Relaxed point defects in Sc5Zn6N9 (R-3m)

Each is one defect in a periodic cell, named by the atoms that it adds and removes. Nearby atoms may have rearranged, and its site needn't be the most stable one. Unless it was free, the lattice is the bulk crystal's, which may come from another functional.

One N vacancy (N62Sc35Zn42), relaxed in LDA:
139
Lattice="-8.0441 -2.7866 0 6.4353 -5.5731 0 9.6529 3.7154 24.2123" pbc="T T T"
Sc -3.218 -5.569 0.001
Sc 0 -5.573 0.004
Sc -4.83 -2.789 0.001
Sc 1.613 -2.789 0.001
N -1.608 -6.497 1.264
N 1.605 -6.504 1.264
N -3.221 -3.716 1.264
N 0.004 -3.718 1.264
N 3.218 -3.712 1.264
N -1.609 -0.929 1.256
N 1.611 -0.931 1.264
Sc 0.004 -7.431 2.534
Sc -1.611 -4.648 2.534
Sc 1.607 -4.64 2.534
Sc 4.828 -4.635 2.507
Sc -3.226 -1.861 2.507
Sc 0.007 -1.864 2.507
Sc 3.218 -1.858 2.537
N 3.226 -5.573 3.742
N -1.613 -2.779 3.742
N -0.004 -0.007 3.742
N 0 -5.573 3.776
N -4.832 -2.784 3.773
N 1.609 -2.793 3.773
N 4.832 -2.783 3.773
Zn -1.609 -0.929 4.59
Zn 1.628 -6.486 4.675
Zn -3.215 -3.695 4.674
Zn -0.023 -3.706 4.675
Zn 3.234 -3.727 4.673
Zn 6.439 -3.74 4.675
Zn 1.59 -0.937 4.673
N 1.722 -6.441 6.684
Zn 3.532 -5.732 6.68
Zn 0 -5.573 6.679
N 3.326 -3.798 6.684
N 6.431 -3.844 6.684
N -3.2 -3.58 6.684
N -0.11 -3.647 6.684
Zn 1.65 -2.896 6.679
Zn 4.901 -2.696 6.679
Zn -1.628 -2.435 6.68
N 1.483 -0.981 6.684
Zn -0.295 -0.192 6.68
Zn 3.102 0.02 6.678
Zn 1.629 -6.486 8.688
Zn -0.024 -3.706 8.688
Zn 3.235 -3.729 8.69
Zn 6.439 -3.741 8.688
Zn 1.589 -0.937 8.69
Zn 4.829 -0.908 8.69
Zn -1.609 -0.929 8.766
N 3.226 -5.574 9.631
N -1.612 -2.779 9.631
N 1.609 -2.793 9.599
N 4.832 -2.783 9.599
N 8.044 -2.787 9.594
N -0.004 -0.007 9.631
N 3.212 0.003 9.599
Sc 1.607 -4.641 10.831
Sc 8.048 -4.645 10.831
Sc 3.218 -1.858 10.827
Sc 6.433 -1.861 10.831
Sc 4.828 -4.636 10.857
Sc 0.007 -1.863 10.857
Sc 4.818 0.926 10.857
N 0.003 -3.718 12.104
N 3.218 -3.712 12.104
N 6.436 -3.711 12.104
N 9.649 -3.717 12.104
N -1.609 -0.929 12.114
N 1.611 -0.93 12.104
N 4.824 -0.93 12.104
Sc 3.217 -5.573 13.377
Sc 1.613 -2.789 13.374
Sc 4.826 -2.782 13.373
Sc 8.044 -2.787 13.37
Sc 0.001 0 13.377
Sc 3.214 -0.002 13.373
Sc 6.435 -0.001 13.377
N 4.827 -4.644 14.598
N 8.043 -4.645 14.598
N 0 -1.858 14.598
N 3.218 -1.858 14.599
N 6.435 -1.857 14.598
N 9.654 -1.858 14.598
N 4.826 0.929 14.598
Zn 3.219 -3.715 15.512
Zn 6.435 -3.714 15.511
Zn 9.652 -3.716 15.511
Zn 1.609 -0.93 15.512
Zn 4.826 -0.928 15.512
Zn 8.045 -0.93 15.511
Zn 6.435 1.858 15.512
Zn 4.827 -4.644 17.535
Zn 8.044 -4.644 17.535
N 3.218 -3.715 17.528
N 6.435 -3.715 17.526
N 9.653 -3.715 17.527
Zn 3.218 -1.858 17.536
Zn 6.435 -1.857 17.535
Zn 9.653 -1.858 17.535
N 1.609 -0.929 17.527
N 4.826 -0.929 17.527
N 8.044 -0.929 17.527
Zn 4.826 0.929 17.535
Zn 8.044 0.929 17.535
N 6.435 1.858 17.526
Zn 6.435 -3.715 19.55
Zn 9.652 -3.715 19.551
Zn 1.609 -0.929 19.551
Zn 4.826 -0.929 19.55
Zn 8.044 -0.929 19.551
Zn 11.262 -0.929 19.551
Zn 6.435 1.858 19.55
N 8.044 -4.644 20.454
N 3.217 -1.858 20.454
N 6.436 -1.858 20.454
N 9.653 -1.858 20.456
N 12.871 -1.858 20.454
N 4.826 0.929 20.454
N 8.044 0.929 20.454
Sc 4.827 -2.786 21.686
Sc 8.044 -2.786 21.687
Sc 11.261 -2.787 21.687
Sc 3.218 -0.001 21.686
Sc 6.434 0 21.686
Sc 9.653 0 21.687
Sc 8.044 2.787 21.685
N 6.435 -3.715 22.95
N 4.826 -0.929 22.948
N 6.435 1.857 22.95
N 9.653 1.857 22.95
N 9.652 -3.716 22.95
N 8.044 -0.928 22.95
N 11.263 -0.929 22.95
Sc 12.869 -1.857 24.209
Sc 1.61 0.93 24.209
Sc 8.044 0.927 24.209
